Trigonal Mo3TaC2N2 from first principles

This crystal was built from Zr3TaC2N2 (R-3m; itself a constructed crystal) by replacing Zr by Mo.

VASP relaxed the cell in r2SCAN, with PBE PAW potentials (C, N, Mo_sv, Ta_pv), a 520 eV cutoff, Gaussian smearing of 0.1 eV. A copy was also relaxed with PBEsol (VASP) and the machine-learned potential PET-OMat-S.

Computing times, on virtual CPUs of a shared AMD EPYC server
Method | k-points | One run
r2SCAN (VASP) | 14×14×14 | not given
PBEsol (VASP) | 14×14×14 | not given
PET-OMat-S | n/a | under 1 s on 1 CPU
PBEsol+DMFT (w2dynamics) | 12×12×12 | 30 min on 8 CPUs
One run is the wall time to compute the 8-atom cell from scratch, at fixed geometry with those k-points, plus any analysis of its bands, orbitals and charges, which differs between methods. DMFT's k-points and times are for primitive cells, which can have fewer atoms, and one run covers its bands and all the iterations of its loop.

A machine-learned potential finds that this structure, once disturbed, distorts and gains at least 95 meV per atom. The formation energy's elemental references include diamond-cubic C. The density of states is a broadened average over interpolated bands, and can be 20% or more from the value at the Fermi level itself.

Property | r2SCAN | PBEsol | PET-OMat-S
Formation energy (eV/atom) | −0.251 | −0.296 | −0.201
Volume per atom (Å³) | 10.51 | 10.28 | 10.53
Bulk modulus (GPa) | n/a | n/a | 318
Density of states at E_F (states/eV per atom) | 0.53 | 0.54 | n/a

It has no band gap in r2SCAN, and the states at the Fermi level are mainly Mo d. Dynamical mean-field theory (PBEsol+DMFT in w2dynamics; U = 3.7 eV and J = 0.53 eV on Mo d; a static U of 6 eV on N p) describes the paramagnet at 600 K. Such results depend on U and J, and some true Mott insulators stay metals. The paramagnet is a Fermi liquid. It has a mass enhancement of 1.2 and no large unscreened d moment.

At 0 K, PET-OMat-S finds it unstable, with imaginary vibration in a supercell of 32 atoms (down to 307i cm⁻¹).

Trigonal, R-3m (No. 166, hexagonal axes), with a = 3.040 Å, c = 31.519 Å
C 6c (0, 0, 0.1249)
N 6c (0, 0, 0.3736)
Mo 3a (0, 0, 0), 6c (0, 0, 0.2465)
Ta 3b (0, 0, 1/2)